Relaxed surfaces of Sb2LiZnLa3SrO12 (R3)

Miller indices refer to the conventional cell with roughly a = 5.7 Å, c = 27.4 Å. A slab's termination, or an adsorbate's site, needn't be the most stable one. Unless it was free, the lattice is the bulk crystal's, which may come from another functional.

A (0001) slab (12 La, 4 Li, 48 O, 8 Sb, 4 Sr and 4 Zn atoms), relaxed in r2SCAN with the first 42 atoms held:
80
Lattice="5.6918 0 0 0 9.8584 0 0 0 33.7805" pbc="T T F"
Zn 2.846 1.643 12.312
Zn 0 6.572 12.312
O 4.083 0.424 13.517
O 1.172 1.181 13.517
La 0 3.286 13.483
O 3.283 3.323 13.517
O 1.237 5.354 13.517
O 4.018 6.111 13.517
La 2.846 8.215 13.483
O 0.437 8.253 13.517
Sb 0 0 14.604
Sb 2.846 4.929 14.604
O 5.264 1.57 15.72
O 1.7 3.774 15.72
O 4.419 4.515 15.72
O 2.418 6.499 15.72
O 4.546 8.703 15.72
O 1.573 9.444 15.72
La 2.846 1.643 15.822
La 0 6.572 15.822
Li 0 3.286 16.89
Li 2.846 8.215 16.89
La 0 0 17.989
O 3.286 0.101 17.988
O 1.291 2.033 17.988
O 3.961 2.795 17.988
La 2.846 4.929 17.989
O 0.44 5.031 17.988
O 4.136 6.962 17.988
O 1.115 7.724 17.988
Sb 2.846 1.643 19.152
Sb 0 6.572 19.152
Sr 0 3.286 20.176
Sr 2.846 8.215 20.176
O 1.657 0.534 20.278
O 4.4 1.168 20.278
O 2.48 3.227 20.278
O 4.503 5.463 20.278
O 1.555 6.097 20.278
O 5.326 8.156 20.278
Zn 0 0 21.382
Zn 2.846 4.929 21.382
Li 5.685 9.847 8.303
O 1.188 8.579 8.931
O 0.485 1.632 8.997
O 1.137 4.472 9.021
O 3.401 6.658 9.008
O 3.987 9.52 8.972
O 4.054 3.643 9.051
La 2.834 1.725 9.199
La 0.016 6.486 9.16
Sb 5.69 3.261 10.021
Sb 2.845 8.245 9.968
Sr 2.846 4.963 10.983
O 1.569 2.797 11.209
O 5.335 4.851 11.247
O 1.612 7.145 11.166
O 2.469 9.812 11.185
Sr 5.69 9.831 11.184
O 4.549 2.163 11.272
O 4.334 7.777 11.273
La 2.84 1.666 22.437
O 4.106 3.678 22.649
La 0.008 6.542 22.61
O 3.269 6.604 22.61
O 1.231 8.69 22.64
O 4.004 9.422 22.616
O 0.432 1.658 22.699
O 1.219 4.418 22.684
Sb 0.007 3.262 23.848
Sb 2.849 8.235 23.765
La 2.849 5.01 24.631
La 0.009 9.773 24.608
O 5.179 4.898 24.749
O 1.665 7.016 24.71
O 4.501 7.809 24.698
O 2.374 0.003 24.807
O 4.56 1.995 24.861
O 1.679 2.914 24.857
Li 2.86 1.649 25.487

A (0001) slab (6 La, 2 Li, 24 O, 4 Sb, 2 Sr and 2 Zn atoms), relaxed in r2SCAN with the first 20 atoms held:
40
Lattice="5.6918 0 0 -2.8459 4.9292 0 0 0 32.7118" pbc="T T F"
Zn 2.846 1.643 12.312
O 4.083 0.424 13.517
O 1.172 1.181 13.517
La 0 3.286 13.483
O 3.283 3.323 13.517
Sb 0 0 14.604
O -0.428 1.57 15.72
O 1.7 3.774 15.72
O -1.272 4.515 15.72
La 2.846 1.643 15.822
Li 0 3.286 16.89
La 0 0 17.989
O 3.286 0.101 17.988
O 1.291 2.033 17.988
O 3.961 2.795 17.988
Sb 2.846 1.643 19.152
Sr 0 3.286 20.176
O 1.657 0.534 20.278
O 4.4 1.168 20.278
O 2.48 3.227 20.278
Li 0 0 8.262
O 0.489 1.673 8.869
O -1.642 3.669 8.869
O 1.153 4.517 8.869
La 2.846 1.643 9.2
Sb 0 3.286 9.901
O -1.207 2.189 11.097
O 1.554 2.79 11.097
O -0.347 4.88 11.097
Sr 0 0 11.264
Zn 0 0 21.415
O 0.432 1.678 22.589
O -1.609 3.716 22.589
O 1.176 4.464 22.589
La 2.846 1.643 22.743
Sb 0 3.286 23.752
La 0 0 24.684
O -1.155 2.027 24.7
O 1.668 2.916 24.7
O -0.513 4.916 24.7

A (01-12) slab (18 La, 6 Li, 72 O, 12 Sb, 6 Sr and 6 Zn atoms), relaxed in r2SCAN with the first 44 atoms held:
120
Lattice="9.6472 0 0 0 11.3835 0 0 0 29.558" pbc="T T F"
Li 3.053 0 12.469
Zn 7.836 2.846 12.454
Li 3.053 5.692 12.469
Zn 7.836 8.538 12.454
O 3.919 1.731 13.305
O 8.812 4.52 13.299
O 3.919 7.422 13.305
O 8.812 10.211 13.299
Sr 6.143 0 13.588
La 1.489 2.846 13.65
Sr 6.143 5.692 13.588
La 1.489 8.538 13.65
O 1.368 0.428 13.684
O 6.219 3.212 13.679
O 1.368 6.12 13.684
O 6.219 8.904 13.679
O 8.554 1.609 14.011
O 3.659 4.401 14.022
O 8.554 7.301 14.011
O 3.659 10.093 14.022
Sb 9.432 0 14.78
Sb 4.62 2.846 14.784
Sb 9.432 5.692 14.78
Sb 4.62 8.538 14.784
O 0.692 4.118 15.55
O 0.692 9.81 15.55
O 5.517 1.291 15.614
O 5.517 6.983 15.614
O 3.001 2.406 15.838
O 3.001 8.098 15.838
La 2.967 0 15.933
La 7.818 2.846 15.943
O 7.863 5.255 15.92
La 2.967 5.692 15.933
La 7.818 8.538 15.943
O 7.863 10.946 15.92
O 0.44 1.146 16.246
O 5.301 4.034 16.211
O 0.44 6.837 16.246
O 5.301 9.726 16.211
Zn 6.157 0 17.089
Li 1.374 2.846 17.104
Zn 6.157 5.692 17.089
Li 1.374 8.538 17.104
Li 4.658 8.654 8.338
Zn 9.507 0.042 8.355
O 1.202 1.258 8.711
Sr 7.583 3.145 8.834
O 5.816 9.986 8.798
O 5.452 4.38 8.92
O 7.918 0.672 9.041
O 1.043 6.928 8.974
Sr 7.842 8.383 9.147
O 3.049 9.139 9.1
La 3.284 0.098 9.213
O 3.055 3.228 9.249
O 0.238 3.995 9.249
O 7.848 5.996 9.187
O 0.251 9.772 9.153
O 5.254 1.382 9.28
La 3.091 5.543 9.272
O 5.092 7.124 9.265
Sb 1.395 2.743 10.121
Sb 6.191 5.69 10.124
Sb 1.464 8.455 10.072
Sb 6.362 11.362 10.083
O 7.439 9.998 11.014
O 2.447 1.331 11.061
O 7.182 4.202 11.079
La 9.432 5.572 11.063
O 2.591 7.178 11.075
La 4.703 2.834 11.202
O 4.729 10.889 11.206
O 4.638 5.273 11.317
O 9.545 8.02 11.297
La 4.633 8.492 11.296
O 9.602 2.251 11.434
La 9.567 11.297 11.388
O 6.81 1.287 11.53
O 1.902 4.156 11.488
O 6.739 7.085 11.487
O 1.906 9.833 11.487
O 2.38 4.516 18.014
O 7.341 1.403 18.148
O 7.334 7.189 18.073
Sr 4.432 8.564 18.073
O 2.416 10.109 18.068
O 9.323 3.342 18.205
La 9.419 5.719 18.232
La 9.477 0.085 18.348
O 4.589 0.395 18.335
Sr 4.476 2.875 18.269
O 9.3 9.058 18.384
O 1.984 1.461 18.515
O 6.767 4.264 18.462
O 4.586 6.147 18.543
O 1.945 7.193 18.577
O 6.578 9.846 18.557
Sb 3.001 0.007 19.472
Sb 7.874 2.899 19.464
Sb 2.881 5.727 19.514
Sb 7.697 8.541 19.528
La 6.19 0.143 20.343
O 9.074 1.629 20.311
La 1.216 8.648 20.327
O 6.246 2.466 20.428
La 1.563 2.742 20.431
O 3.857 4.299 20.414
O 1.228 5.123 20.386
O 8.969 7.259 20.363
O 4.147 10.014 20.435
O 1.343 10.915 20.386
La 6.014 5.278 20.462
O 3.524 1.381 20.715
O 8.194 4.416 20.695
O 6.259 7.688 20.674
O 8.043 10.029 20.725
O 3.136 7.122 20.998
Zn 4.565 8.306 21.075
Li 9.362 5.672 21.229

A (01-18) slab (12 La, 4 Li, 48 O, 8 Sb, 4 Sr and 4 Zn atoms), relaxed in r2SCAN with the first 32 atoms held:
80
Lattice="5.6918 0 0 0 15.9702 0 0 0 26.5047" pbc="T T F"
La 0 9.906 11.838
O 3.286 9.989 11.78
Sr 0 13.853 11.772
Zn 2.846 15.891 11.831
La 0 1.938 11.862
O 3.283 1.988 11.869
Sb 2.846 3.927 11.852
O 2.418 5.853 11.878
La 0 5.971 11.921
Li 2.846 7.93 11.867
Sb 2.846 11.919 11.862
O 2.48 13.862 11.89
O 4.419 4.219 13.005
O 1.115 8.15 13.05
O 1.172 0.225 13.086
O 4.4 12.168 13.059
O 1.7 3.61 13.426
O 1.657 11.646 13.419
O 4.136 7.522 13.483
O 4.083 15.572 13.516
La 2.846 5.849 14.638
O 0.44 5.932 14.58
Sr 2.846 9.796 14.572
Zn 0 11.834 14.631
O 5.264 1.796 14.678
La 2.846 1.914 14.72
Li 0 3.873 14.666
Sb 0 7.862 14.661
O 5.326 9.805 14.689
O 0.437 13.901 14.669
La 2.846 13.851 14.662
Sb 0 15.84 14.651
O 3.994 7.808 7.924
O 1.974 4.106 8.013
O 2.216 11.944 8.021
O 3.964 15.788 8.017
Sr 2.917 2.075 8.92
O 5.453 1.959 9.02
Zn 0.305 3.917 8.986
La 2.783 5.892 8.976
La 2.942 10.16 9.019
Li 0.337 11.911 9.021
La 2.777 13.857 8.986
O 0.318 14.068 8.975
O 0.156 5.981 9.115
Sb 5.515 7.94 9.063
O 5.406 9.902 9.111
Sb 5.537 15.951 9.106
O 1.671 8.111 9.652
O 1.6 0.23 10.014
O 3.999 4.175 10.247
O 4.005 12.198 10.267
O 1.283 11.613 10.712
O 1.193 3.681 10.797
O 4.661 7.809 10.787
O 4.597 15.83 10.786
O 3.879 3.988 15.718
O 1.633 8.057 15.729
O 1.601 0.111 15.759
O 3.996 12.064 15.757
O 4.528 15.529 16.22
O 4.529 7.642 16.279
O 1.254 11.59 16.601
O 1.199 3.622 16.795
O 3.142 1.861 17.333
Sb 3.021 3.847 17.45
O 2.689 5.792 17.441
Sb 3.046 11.815 17.421
La 5.582 1.673 17.52
Zn 2.591 7.831 17.475
La 5.673 9.65 17.495
O 3.171 9.855 17.502
O 2.577 13.713 17.499
La 0.095 13.908 17.533
Li 2.508 15.877 17.489
Sr 0.071 5.852 17.588
O 0.926 8 18.489
O 4.622 11.955 18.513
O 0.646 15.834 18.474
O 4.534 3.855 18.595
